Relaxed structures from a DFT study of In on W's site at the 1/2⟨111⟩ screw dislocation in W (Im-3m)

They can include metastable forms and reference structures, such as a clean host or a free molecule. Learned potentials proposed many of the starting structures, and made any amorphous part.

The defect in the dipole's cell (InW692), relaxed in PBEsol with the first 510 atoms held:
693
Lattice="27.0911 -24.573 1.3645 27.0911 24.573 -1.3645 0 0 8.1959" pbc="T T T"
W 27.739 21.22 -1.048
W 14.846 12.286 -0.56
W 38.057 12.286 -0.622
W 18.725 10.058 -0.394
W 34.188 10.056 -0.444
W 18.725 14.513 -0.394
W 34.188 14.516 -0.444
W 18.73 5.598 -0.292
W 22.596 7.825 -0.271
W 30.321 7.82 -0.297
W 26.46 10.053 -0.285
W 22.595 12.285 -0.315
W 30.324 12.285 -0.341
W 26.46 14.517 -0.285
W 22.596 16.746 -0.27
W 30.321 16.75 -0.297
W 30.312 3.35 -0.165
W 26.457 5.587 -0.202
W 26.457 18.983 -0.201
W 30.312 21.222 -0.164
W 18.73 1.13 -0.056
W 9.648 3.382 -0.082
W 22.593 3.359 -0.137
W 44.512 5.593 -0.102
W 26.447 1.117 -0.048
W 26.448 23.455 -0.047
W 40.648 3.377 0.072
W 9.663 7.834 0.073
W 18.719 -3.354 0.215
W 34.16 -3.37 0.227
W 14.889 -1.138 0.218
W 38.027 -1.144 0.23
W 40.638 7.83 0.151
W 47.11 -3.366 0.29
W 13.558 5.616 0.33
W 13.552 10.061 0.293
W 4.501 -1.111 0.377
W 43.255 -1.134 0.372
W 50.966 -1.122 0.412
W 36.764 5.599 0.416
W 36.767 10.057 0.356
W 36.767 14.515 0.355
W 14.84 -5.6 0.491
W 8.349 1.134 0.536
W 47.103 1.11 0.531
W 17.436 7.83 0.506
W 32.897 7.823 0.546
W 17.432 12.285 0.46
W 32.9 12.285 0.502
W 32.897 16.749 0.546
W 38.052 -10.062 0.614
W 38.046 -5.617 0.577
W 21.306 10.056 0.584
W 29.036 10.053 0.603
W 25.172 12.285 0.616
W 21.306 14.514 0.584
W 29.035 14.518 0.603
W 13.577 1.143 0.677
W 36.715 1.137 0.689
W 17.444 3.369 0.681
W 32.885 3.353 0.693
W 21.307 5.595 0.679
W 29.031 5.586 0.688
W 25.172 7.822 0.658
W 25.172 16.748 0.659
W 21.307 18.976 0.68
W 29.031 18.985 0.689
W 10.966 -7.831 0.756
W 41.941 -7.835 0.835
W 10.956 -3.378 0.835
W 25.167 3.355 0.781
W 43.236 3.365 0.773
W 25.166 21.217 0.783
W 21.302 1.125 0.865
W 29.02 1.113 0.852
W 8.365 5.604 0.854
W 43.219 7.826 0.924
W 7.092 -5.594 1.009
W 41.956 -3.383 0.989
W 17.446 -1.116 1.026
W 25.157 -1.118 0.955
W 32.874 -1.131 0.963
W 45.821 -5.601 1.074
W 39.346 1.143 1.141
W 12.257 3.415 1.137
W 39.347 5.603 1.138
W 12.257 7.837 1.137
W 39.348 10.059 1.138
W 49.684 -3.36 1.23
W 7.067 -1.116 1.246
W 17.422 -5.593 1.263
W 36.739 -3.383 1.285
W 45.821 -1.131 1.311
W 16.141 10.059 1.327
W 35.477 12.286 1.317
W 16.141 14.512 1.328
W 36.754 -7.834 1.438
W 13.556 -3.378 1.437
W 3.211 1.126 1.408
W 49.675 1.114 1.422
W 16.149 5.603 1.419
W 35.477 7.826 1.351
W 35.476 16.746 1.351
W 13.547 -12.287 1.528
W 13.547 -7.831 1.515
W 35.459 3.365 1.501
W 20.017 7.828 1.501
W 23.884 10.054 1.53
W 31.611 10.053 1.461
W 20.015 12.285 1.454
W 27.748 12.285 1.518
W 23.884 14.516 1.531
W 31.611 14.518 1.461
W 20.017 16.743 1.502
W 10.935 1.141 1.594
W 41.98 1.137 1.584
W 7.069 3.37 1.591
W 45.81 3.354 1.582
W 23.882 5.591 1.617
W 31.605 5.588 1.551
W 27.747 7.82 1.56
W 27.747 16.75 1.561
W 23.882 18.98 1.618
W 31.605 18.983 1.552
W 40.643 -10.062 1.658
W 40.648 -5.617 1.696
W 16.163 1.133 1.737
W 31.592 1.111 1.744
W 20.019 3.365 1.655
W 27.739 3.351 1.683
W 27.739 21.22 1.684
W 9.673 -5.6 1.781
W 23.876 1.121 1.778
W 27.728 -23.452 1.859
W 44.527 -7.831 1.871
W 20.012 -1.111 1.896
W 27.729 -1.121 1.861
W 35.441 -1.134 1.903
W 10.956 5.617 1.943
W 41.931 5.599 1.859
W 41.928 10.058 1.919
W 44.535 -3.37 2.048
W 40.669 -1.142 2.046
W 5.793 -3.355 2.058
W 16.145 -3.365 2.138
W 9.624 -1.138 2.056
W 38.057 7.83 2.124
W 38.057 12.286 2.11
W 35.455 -5.603 2.22
W 1.929 -1.114 2.218
W 48.393 -1.127 2.232
W 38.048 3.378 2.202
W 14.85 7.834 2.201
W 14.846 12.286 2.172
W 16.128 -7.826 2.288
W 5.783 1.13 2.329
W 52.247 1.117 2.321
W 18.725 10.058 2.338
W 34.188 10.056 2.288
W 18.725 14.513 2.338
W 34.188 14.516 2.288
W 44.537 1.116 2.394
W 14.865 3.382 2.354
W 18.73 5.598 2.44
W 34.182 5.592 2.377
W 30.321 7.82 2.435
W 26.46 10.053 2.447
W 22.595 12.285 2.417
W 30.324 12.285 2.391
W 26.46 14.517 2.447
W 30.321 16.75 2.435
W 39.348 -12.287 2.501
W 12.256 -10.059 2.502
W 39.347 -7.838 2.502
W 12.257 -5.603 2.502
W 39.347 -3.416 2.502
W 12.258 -1.144 2.499
W 26.457 5.587 2.53
W 22.596 7.825 2.461
W 22.596 16.746 2.462
W 26.457 18.983 2.531
W 34.158 1.115 2.613
W 9.648 3.382 2.65
W 22.593 3.359 2.595
W 30.312 3.35 2.567
W 44.512 5.593 2.63
W 30.312 21.222 2.568
W 18.73 1.13 2.676
W 26.447 1.117 2.684
W 26.448 23.455 2.685
W 43.239 -5.604 2.786
W 22.584 -1.114 2.787
W 30.302 -1.126 2.774
W 40.648 3.377 2.804
W 9.663 7.834 2.805
W 8.368 -3.366 2.867
W 18.719 -3.354 2.947
W 40.638 7.83 2.883
W 34.16 -3.37 2.959
W 47.11 -3.366 3.022
W 14.889 -1.138 2.95
W 38.027 -1.144 2.962
W 13.552 10.061 3.025
W 4.501 -1.111 3.109
W 43.255 -1.134 3.104
W 50.966 -1.122 3.144
W 13.558 5.616 3.062
W 36.764 5.599 3.148
W 36.767 10.057 3.088
W 36.767 14.515 3.087
W 14.84 -5.6 3.223
W 17.436 7.83 3.238
W 17.432 12.285 3.192
W 32.9 12.285 3.234
W 38.052 -14.512 3.345
W 14.837 -10.058 3.283
W 38.052 -10.062 3.346
W 38.046 -5.617 3.309
W 8.349 1.134 3.268
W 47.103 1.11 3.263
W 32.897 7.823 3.278
W 21.306 10.056 3.316
W 29.036 10.053 3.335
W 25.172 12.285 3.348
W 21.306 14.514 3.316
W 29.035 14.518 3.335
W 32.897 16.749 3.278
W 13.577 1.143 3.409
W 36.715 1.138 3.421
W 17.444 3.369 3.413
W 32.885 3.353 3.425
W 21.307 5.595 3.411
W 29.031 5.586 3.42
W 25.172 7.822 3.39
W 25.172 16.748 3.391
W 21.307 18.976 3.412
W 29.031 18.985 3.421
W 10.966 -7.831 3.488
W 25.167 3.355 3.513
W 43.236 3.365 3.505
W 25.166 21.217 3.515
W 41.941 -7.835 3.567
W 10.956 -3.378 3.567
W 21.302 1.125 3.597
W 29.02 1.113 3.584
W 8.365 5.604 3.586
W 7.092 -5.594 3.741
W 41.956 -3.383 3.721
W 25.157 -1.118 3.687
W 32.874 -1.131 3.695
W 43.219 7.826 3.656
W 45.821 -5.601 3.806
W 17.446 -1.116 3.758
W 39.346 1.143 3.873
W 12.257 3.415 3.869
W 39.347 5.603 3.87
W 12.257 7.837 3.869
W 39.348 10.059 3.87
W 17.422 -5.593 3.995
W 36.739 -3.383 4.017
W 49.684 -3.36 3.962
W 7.067 -1.116 3.978
W 45.821 -1.131 4.042
W 35.477 12.286 4.049
W 3.211 1.126 4.14
W 35.477 7.826 4.083
W 16.141 10.059 4.059
W 16.141 14.512 4.06
W 35.476 16.746 4.083
W 13.547 -7.831 4.247
W 36.754 -7.834 4.17
W 13.556 -3.378 4.169
W 49.675 1.114 4.154
W 35.459 3.365 4.233
W 16.149 5.603 4.151
W 20.017 7.828 4.233
W 31.611 10.053 4.193
W 20.015 12.285 4.186
W 31.611 14.518 4.193
W 20.017 16.743 4.234
W 13.547 -12.287 4.26
W 10.935 1.141 4.326
W 41.98 1.137 4.316
W 7.069 3.37 4.323
W 45.811 3.354 4.314
W 23.882 5.591 4.349
W 31.605 5.588 4.283
W 27.747 7.82 4.292
W 23.884 10.054 4.262
W 27.748 12.285 4.25
W 23.884 14.516 4.263
W 27.747 16.75 4.293
W 31.605 18.983 4.283
W 40.643 -10.062 4.39
W 40.648 -5.617 4.428
W 20.019 3.365 4.387
W 27.739 3.351 4.415
W 23.882 18.98 4.35
W 27.739 21.22 4.416
W 9.673 -5.6 4.513
W 16.163 1.133 4.469
W 23.876 1.121 4.51
W 31.592 1.111 4.475
W 27.728 -23.452 4.591
W 44.527 -7.831 4.603
W 20.012 -1.111 4.628
W 27.729 -1.121 4.593
W 35.441 -1.134 4.635
W 41.931 5.599 4.591
W 10.956 5.617 4.675
W 41.928 10.058 4.651
W 5.793 -3.355 4.79
W 44.535 -3.37 4.78
W 9.624 -1.138 4.788
W 40.669 -1.142 4.778
W 38.057 12.286 4.842
W 16.145 -3.365 4.87
W 38.048 3.378 4.934
W 14.85 7.834 4.933
W 38.057 7.83 4.856
W 14.846 12.286 4.904
W 16.128 -7.827 5.02
W 35.455 -5.603 4.952
W 1.929 -1.114 4.95
W 48.393 -1.127 4.964
W 34.188 10.056 5.02
W 34.188 14.516 5.02
W 5.783 1.13 5.061
W 44.537 1.116 5.126
W 52.247 1.117 5.053
W 14.865 3.382 5.086
W 34.182 5.592 5.109
W 18.725 10.058 5.07
W 22.595 12.285 5.149
W 30.324 12.285 5.123
W 18.725 14.513 5.07
W 39.348 -12.287 5.233
W 12.256 -10.059 5.234
W 39.347 -7.838 5.234
W 12.257 -5.603 5.234
W 39.347 -3.416 5.234
W 12.258 -1.144 5.231
W 18.73 5.598 5.172
W 22.596 7.825 5.193
W 30.321 7.82 5.167
W 26.46 10.053 5.179
W 26.46 14.517 5.179
W 22.596 16.746 5.194
W 30.321 16.75 5.167
W 34.158 1.115 5.345
W 22.593 3.359 5.327
W 30.312 3.35 5.299
W 26.457 5.587 5.262
W 26.457 18.983 5.263
W 30.312 21.222 5.3
W 18.73 1.13 5.408
W 26.447 1.117 5.416
W 9.648 3.382 5.382
W 44.512 5.593 5.362
W 26.448 23.455 5.417
W 43.239 -5.604 5.518
W 22.584 -1.114 5.519
W 30.302 -1.126 5.506
W 40.648 3.377 5.536
W 9.663 7.834 5.537
W 8.368 -3.366 5.599
W 40.638 7.83 5.615
W 18.719 -3.354 5.679
W 34.16 -3.37 5.691
W 14.889 -1.138 5.682
W 38.027 -1.144 5.694
W 47.11 -3.366 5.754
W 4.501 -1.111 5.841
W 43.255 -1.134 5.836
W 13.558 5.616 5.794
W 13.552 10.061 5.757
W 36.767 10.057 5.819
W 36.767 14.515 5.819
W 50.966 -1.122 5.876
W 36.764 5.599 5.88
W 17.432 12.285 5.924
W 14.837 -10.058 6.015
W 14.84 -5.6 5.955
W 38.046 -5.617 6.041
W 8.349 1.134 6
W 47.103 1.11 5.995
W 17.436 7.83 5.97
W 32.897 7.823 6.01
W 21.306 10.056 6.048
W 32.9 12.285 5.966
W 21.306 14.514 6.048
W 32.897 16.749 6.01
W 38.052 -14.512 6.077
W 38.052 -10.062 6.078
W 13.577 1.143 6.141
W 17.444 3.369 6.145
W 21.307 5.595 6.143
W 25.172 7.822 6.122
W 29.036 10.053 6.067
W 25.172 12.285 6.08
W 29.035 14.518 6.067
W 25.172 16.748 6.123
W 21.307 18.976 6.144
W 10.966 -7.831 6.22
W 36.715 1.138 6.153
W 25.167 3.355 6.245
W 32.885 3.353 6.157
W 43.236 3.365 6.237
W 29.031 5.586 6.152
W 29.031 18.985 6.153
W 25.166 21.217 6.247
W 41.941 -7.835 6.299
W 10.956 -3.378 6.299
W 21.302 1.125 6.329
W 29.02 1.113 6.316
W 8.365 5.604 6.318
W 25.157 -1.118 6.419
W 32.874 -1.131 6.427
W 43.219 7.826 6.388
W 7.092 -5.594 6.473
W 45.821 -5.601 6.538
W 41.956 -3.383 6.453
W 17.446 -1.116 6.49
W 39.346 1.143 6.604
W 12.257 3.415 6.601
W 39.347 5.603 6.602
W 12.257 7.837 6.601
W 39.348 10.059 6.602
W 17.422 -5.593 6.727
W 36.739 -3.383 6.749
W 49.684 -3.36 6.693
W 7.067 -1.116 6.71
W 45.821 -1.131 6.774
W 35.477 7.826 6.815
W 16.141 10.059 6.791
W 35.477 12.286 6.781
W 16.141 14.512 6.792
W 35.476 16.746 6.815
W 36.754 -7.834 6.902
W 13.556 -3.378 6.901
W 3.211 1.126 6.872
W 49.675 1.114 6.886
W 16.149 5.603 6.883
W 31.611 10.053 6.925
W 20.015 12.285 6.918
W 31.611 14.518 6.926
W 13.547 -12.287 6.992
W 13.547 -7.831 6.979
W 41.98 1.137 7.048
W 35.459 3.365 6.965
W 45.81 3.354 7.046
W 31.605 5.588 7.015
W 20.017 7.828 6.965
W 27.747 7.82 7.024
W 23.884 10.054 6.994
W 27.748 12.285 6.982
W 23.884 14.516 6.995
W 20.017 16.743 6.966
W 27.747 16.75 7.025
W 31.605 18.983 7.016
W 40.643 -10.062 7.122
W 10.935 1.141 7.058
W 7.069 3.37 7.055
W 20.019 3.365 7.119
W 27.739 3.351 7.147
W 23.882 5.591 7.081
W 23.882 18.98 7.082
W 9.673 -5.6 7.245
W 40.648 -5.617 7.16
W 16.163 1.133 7.201
W 23.876 1.121 7.242
W 31.592 1.111 7.208
W 27.728 -23.452 7.323
W 44.527 -7.831 7.335
W 27.729 -1.121 7.325
W 41.931 5.599 7.323
W 20.012 -1.111 7.36
W 35.441 -1.134 7.367
W 10.956 5.617 7.407
W 41.928 10.058 7.383
W 5.793 -3.355 7.522
W 44.535 -3.37 7.512
W 9.624 -1.138 7.52
W 40.669 -1.142 7.51
W 16.145 -3.365 7.602
W 38.057 7.83 7.588
W 35.455 -5.603 7.684
W 1.929 -1.114 7.682
W 48.393 -1.127 7.696
W 38.048 3.378 7.666
W 14.85 7.834 7.665
W 16.128 -7.827 7.752
W 5.783 1.13 7.793
W 52.247 1.117 7.785
W 14.865 3.382 7.819
W 34.182 5.592 7.841
W 44.537 1.116 7.858
W 39.348 -12.287 7.966
W 12.256 -10.059 7.966
W 39.347 -7.838 7.966
W 12.257 -5.603 7.966
W 39.347 -3.416 7.966
W 12.258 -1.144 7.963
W 34.158 1.115 8.077
W 43.239 -5.604 8.25
W 30.302 -1.126 8.238
W 8.368 -3.366 8.331
W 22.584 -1.114 8.251
W 14.837 -10.058 8.748
W 38.052 -14.512 8.809
W 4.495 3.363 0.618
W 47.089 5.588 0.723
W 29.012 -3.357 1.044
W 25.146 -18.987 1.107
W 25.146 -5.585 1.108
W 21.292 -3.351 1.072
W 32.876 -18.975 1.198
W 21.282 -16.753 1.203
W 29.014 -16.756 1.175
W 25.149 -14.507 1.2
W 21.27 -12.286 1.246
W 28.995 -12.286 1.233
W 25.149 -10.065 1.2
W 21.282 -7.819 1.203
W 29.014 -7.816 1.176
W 32.876 -5.597 1.199
W 32.882 -14.514 1.3
W 32.882 -10.059 1.3
W 17.414 -14.517 1.351
W 17.414 -10.056 1.351
W 36.759 -12.287 1.468
W 23.865 -21.222 1.955
W 27.723 -18.983 2.021
W 27.723 -5.589 2.022
W 23.865 -3.351 1.956
W 31.586 -3.363 1.984
W 23.853 -16.759 2.073
W 31.589 -16.746 2.137
W 27.75 -14.572 2.085
W 23.796 -12.286 2.101
W 27.75 -10 2.085
W 23.853 -7.813 2.074
W 31.589 -7.826 2.138
W 19.998 -5.588 2.088
W 19.991 -14.519 2.177
W 31.6 -12.286 2.181
W 19.991 -10.054 2.178
W 35.465 -14.513 2.312
W 16.125 -12.286 2.323
W 35.465 -10.06 2.312
W 48.382 3.349 2.437
W 26.437 -21.219 2.856
W 26.438 -3.354 2.858
W 22.572 -18.987 2.952
W 30.297 -18.978 2.958
W 26.432 -16.762 2.978
W 22.558 -14.524 3.036
In 26.439 -12.286 3.023
W 22.558 -10.047 3.036
W 26.433 -7.81 2.979
W 22.572 -5.586 2.953
W 30.298 -5.594 2.958
W 18.706 -16.75 3.093
W 34.17 -16.743 3.133
W 30.309 -14.521 3.055
W 18.703 -12.286 3.135
W 30.309 -10.05 3.056
W 18.706 -7.823 3.093
W 34.17 -7.83 3.134
W 34.174 -12.286 3.18
W 4.494 3.365 3.349
W 47.088 5.587 3.455
W 29.011 -21.215 3.774
W 25.146 -18.986 3.839
W 25.146 -5.585 3.841
W 29.011 -3.358 3.776
W 21.291 -3.349 3.803
W 32.875 -18.974 3.93
W 21.281 -16.753 3.935
W 29.014 -16.755 3.913
W 25.113 -14.571 3.943
W 25.113 -10 3.943
W 21.282 -7.819 3.936
W 29.014 -7.817 3.914
W 32.875 -5.598 3.931
W 32.882 -14.514 4.033
W 21.272 -12.286 3.985
W 29.072 -12.286 3.98
W 32.882 -10.058 4.033
W 17.415 -14.517 4.082
W 17.415 -10.056 4.082
W 36.761 -12.287 4.199
W 23.865 -21.223 4.687
W 31.585 -3.365 4.716
W 23.864 -3.349 4.687
W 27.723 -18.983 4.754
W 23.852 -16.76 4.812
W 27.713 -14.506 4.831
W 23.869 -12.286 4.843
W 27.714 -10.066 4.831
W 23.852 -7.812 4.813
W 19.997 -5.587 4.82
W 27.723 -5.589 4.754
W 31.589 -16.746 4.87
W 19.99 -14.519 4.91
W 31.6 -12.286 4.92
W 19.991 -10.054 4.91
W 31.589 -7.826 4.871
W 35.466 -14.513 5.043
W 35.467 -10.06 5.044
W 16.127 -12.286 5.054
W 48.383 3.35 5.17
W 26.438 -21.218 5.588
W 26.438 -3.355 5.59
W 22.57 -18.991 5.684
W 30.299 -18.98 5.691
W 26.436 -16.758 5.715
W 26.436 -7.813 5.716
W 22.57 -5.581 5.685
W 30.299 -5.593 5.692
W 18.707 -16.75 5.825
W 22.56 -14.521 5.772
W 30.305 -14.522 5.792
W 26.432 -12.286 5.812
W 22.56 -10.051 5.772
W 30.306 -10.05 5.792
W 18.707 -7.823 5.825
W 34.169 -16.742 5.865
W 18.701 -12.286 5.868
W 34.178 -12.286 5.913
W 34.169 -7.831 5.866
W 4.495 3.365 6.082
W 47.088 5.588 6.188
W 29.011 -21.216 6.506
W 21.292 -3.35 6.535
W 29.011 -3.357 6.507
W 25.145 -18.986 6.57
W 29.007 -16.744 6.637
W 29.007 -7.828 6.638
W 25.145 -5.586 6.571
W 32.877 -18.975 6.661
W 21.283 -16.754 6.666
W 25.137 -14.529 6.657
W 21.284 -12.286 6.708
W 29.024 -12.286 6.691
W 25.137 -10.043 6.658
W 21.282 -7.818 6.667
W 32.876 -5.597 6.662
W 17.414 -14.518 6.814
W 32.882 -14.513 6.764
W 17.414 -10.055 6.814
W 32.883 -10.06 6.764
W 36.76 -12.287 6.931
W 23.865 -21.224 7.419
W 31.586 -3.365 7.448
W 23.865 -3.349 7.42
W 27.724 -18.983 7.486
W 23.859 -16.748 7.545
W 23.859 -7.824 7.546
W 27.725 -5.589 7.487
W 31.588 -16.747 7.603
W 19.99 -14.518 7.643
W 27.726 -14.529 7.568
W 23.842 -12.286 7.582
W 19.99 -10.055 7.643
W 27.726 -10.043 7.569
W 31.588 -7.825 7.604
W 19.997 -5.587 7.553
W 31.586 -12.286 7.653
W 35.466 -14.514 7.776
W 16.126 -12.286 7.786
W 35.466 -10.059 7.777
W 48.383 3.35 7.902
W 26.438 -21.218 8.32
W 26.438 -3.355 8.321
W 22.571 -18.989 8.414
W 30.3 -18.982 8.42
W 26.43 -16.759 8.438
W 26.431 -12.286 8.43
W 26.43 -7.813 8.439
W 22.572 -5.584 8.415
W 30.3 -5.591 8.421
W 22.562 -14.525 8.495
W 30.308 -14.518 8.515
W 30.307 -10.054 8.516
W 22.562 -10.046 8.496
W 18.707 -16.75 8.557
W 34.169 -16.743 8.597
W 18.698 -12.286 8.599
W 34.176 -12.286 8.643
W 18.707 -7.823 8.557
W 34.169 -7.83 8.597
W 29.012 -21.216 9.238

The defect in the perfect supercell (InW215), relaxed in PBEsol with the first 36 atoms held:
216
Lattice="20.6059 0 -0.9107 11.5908 20.0759 0 0 0 8.1959" pbc="T T T"
W 7.727 8.923 0
W 11.591 11.153 0
W 23.182 13.384 0
W 19.318 15.615 0
W 10.303 8.923 0.911
W 6.439 11.153 0.911
W 18.03 13.384 0.911
W 21.894 15.615 0.911
W 9.015 6.692 1.821
W 9.015 11.153 1.821
W 20.606 13.384 1.821
W 20.606 17.845 1.821
W 7.727 8.923 2.732
W 11.591 11.153 2.732
W 23.182 13.384 2.732
W 19.318 15.615 2.732
W 10.303 8.923 3.643
W 6.439 11.153 3.643
W 18.03 13.384 3.643
W 21.894 15.615 3.643
W 9.015 6.692 4.553
W 9.015 11.153 4.553
W 20.606 13.384 4.553
W 20.606 17.845 4.553
W 7.727 8.923 5.464
W 11.591 11.153 5.464
W 23.182 13.384 5.464
W 19.318 15.615 5.464
W 10.303 8.923 6.375
W 6.439 11.153 6.375
W 18.03 13.384 6.375
W 21.894 15.615 6.375
W 9.015 6.692 7.285
W 9.015 11.153 7.285
W 20.606 13.384 7.285
W 20.606 17.845 7.285
W 7.728 0 0
W 3.873 2.231 -0.006
W 11.592 2.231 -0.002
In 19.318 2.231 -0.001
W 7.728 4.461 0
W 15.444 4.468 0
W 3.865 6.694 -0.001
W 11.589 6.693 0
W 19.318 6.702 -0.001
W 15.454 8.924 0.001
W 23.183 8.925 -0.002
W 19.318 11.155 0
W 7.727 13.382 0
W 15.455 13.382 0
W 11.591 15.611 0.001
W 27.045 15.613 0.002
W 15.456 17.843 0
W 23.18 17.845 0
W 27.034 20.071 0
W 10.303 0 0.91
W 6.438 2.23 0.912
W 14.157 2.231 0.916
W 2.587 4.467 0.909
W 10.303 4.462 0.91
W 18.001 4.517 0.931
W 6.441 6.692 0.911
W 14.165 6.694 0.91
W 21.898 6.7 0.913
W 18.03 8.926 0.91
W 14.166 11.155 0.91
W 21.894 11.155 0.91
W 10.303 13.383 0.911
W 25.757 13.383 0.91
W 14.167 15.614 0.909
W 10.303 17.835 0.911
W 18.032 17.844 0.91
W 25.756 17.843 0.911
W 29.59 20.024 0.934
W 14.177 20.069 0.91
W 5.153 -0.001 1.821
W 12.876 0 1.822
W 20.6 0.012 1.811
W 1.349 2.231 1.843
W 9.018 2.231 1.82
W 16.754 2.232 1.812
W 5.154 4.462 1.821
W 12.877 4.462 1.822
W 20.602 4.452 1.811
W 16.738 6.7 1.823
W 5.152 8.924 1.821
W 12.877 8.926 1.822
W 20.607 8.925 1.82
W 16.742 11.154 1.821
W 24.47 11.155 1.821
W 12.879 13.383 1.822
W 9.013 15.612 1.822
W 16.743 15.613 1.821
W 24.468 15.613 1.821
W 12.883 17.837 1.825
W 28.327 17.836 1.824
W 7.73 0 2.732
W 15.445 -0.002 2.736
W 3.872 2.231 2.734
W 11.588 2.231 2.732
W 7.73 4.461 2.732
W 15.446 4.464 2.736
W 3.865 6.694 2.731
W 11.591 6.693 2.732
W 19.321 6.702 2.735
W 15.451 8.927 2.734
W 23.183 8.926 2.731
W 19.319 11.154 2.731
W 7.727 13.382 2.732
W 15.455 13.385 2.732
W 11.591 15.614 2.732
W 27.042 15.61 2.735
W 15.456 17.843 2.732
W 23.182 17.845 2.732
W 19.316 2.231 2.787
W 10.302 -0.001 3.642
W 6.445 2.23 3.644
W 14.17 2.231 3.64
W 2.582 4.469 3.646
W 10.302 4.463 3.642
W 18.024 4.472 3.644
W 6.44 6.692 3.643
W 14.166 6.696 3.641
W 21.894 6.69 3.637
W 18.029 8.924 3.641
W 14.167 11.154 3.643
W 21.894 11.156 3.641
W 10.302 13.384 3.643
W 25.757 13.384 3.642
W 14.167 15.612 3.642
W 10.304 17.837 3.648
W 18.031 17.846 3.642
W 25.757 17.842 3.642
W 14.173 20.069 3.646
W 29.614 20.065 3.647
W 16.729 2.232 4.55
W 20.614 4.473 4.548
W 12.876 17.849 4.549
W 5.154 0.001 4.552
W 12.877 0.001 4.554
W 1.301 2.23 4.556
W 9.015 2.231 4.553
W 5.154 4.46 4.552
W 12.877 4.46 4.554
W 16.745 6.689 4.557
W 5.154 8.923 4.552
W 12.876 8.924 4.554
W 20.609 8.925 4.554
W 16.743 11.156 4.554
W 24.47 11.153 4.554
W 12.878 13.382 4.553
W 9.012 15.612 4.552
W 16.745 15.614 4.552
W 24.467 15.614 4.554
W 28.333 17.848 4.558
W 19.321 2.232 5.407
W 7.729 -0.001 5.465
W 3.861 2.231 5.466
W 11.585 2.231 5.462
W 7.728 4.462 5.464
W 15.449 4.469 5.46
W 3.865 6.695 5.465
W 11.59 6.692 5.464
W 19.317 6.701 5.458
W 15.454 8.926 5.465
W 23.185 8.928 5.46
W 19.319 11.153 5.463
W 7.727 13.381 5.465
W 15.454 13.384 5.463
W 11.592 15.613 5.466
W 27.044 15.612 5.465
W 15.455 17.841 5.465
W 23.181 17.846 5.464
W 11.597 20.065 5.461
W 27.039 20.069 5.46
W 10.301 0 6.374
W 18.035 0.011 6.384
W 6.443 2.23 6.374
W 14.158 2.231 6.372
W 21.882 2.23 6.383
W 2.585 4.464 6.37
W 10.301 4.462 6.374
W 18.037 4.45 6.384
W 6.44 6.692 6.374
W 14.165 6.694 6.374
W 21.9 6.701 6.371
W 18.03 8.924 6.374
W 14.166 11.152 6.375
W 21.894 11.156 6.374
W 10.302 13.383 6.375
W 25.757 13.383 6.375
W 14.169 15.61 6.372
W 10.3 17.836 6.371
W 18.03 17.845 6.374
W 25.756 17.844 6.375
W 14.175 20.074 6.37
W 5.154 0 7.284
W 12.877 -0.001 7.285
W 9.012 2.231 7.286
W 16.682 2.231 7.263
W 5.154 4.461 7.284
W 12.877 4.462 7.285
W 20.638 4.514 7.261
W 16.738 6.701 7.281
W 5.154 8.924 7.285
W 12.878 8.924 7.286
W 20.608 8.925 7.284
W 16.742 11.155 7.285
W 24.47 11.154 7.286
W 12.879 13.383 7.285
W 9.014 15.613 7.286
W 16.744 15.612 7.285
W 24.469 15.614 7.286
W 12.884 17.837 7.282
W 28.329 17.838 7.282
W 11.621 20.021 8.174
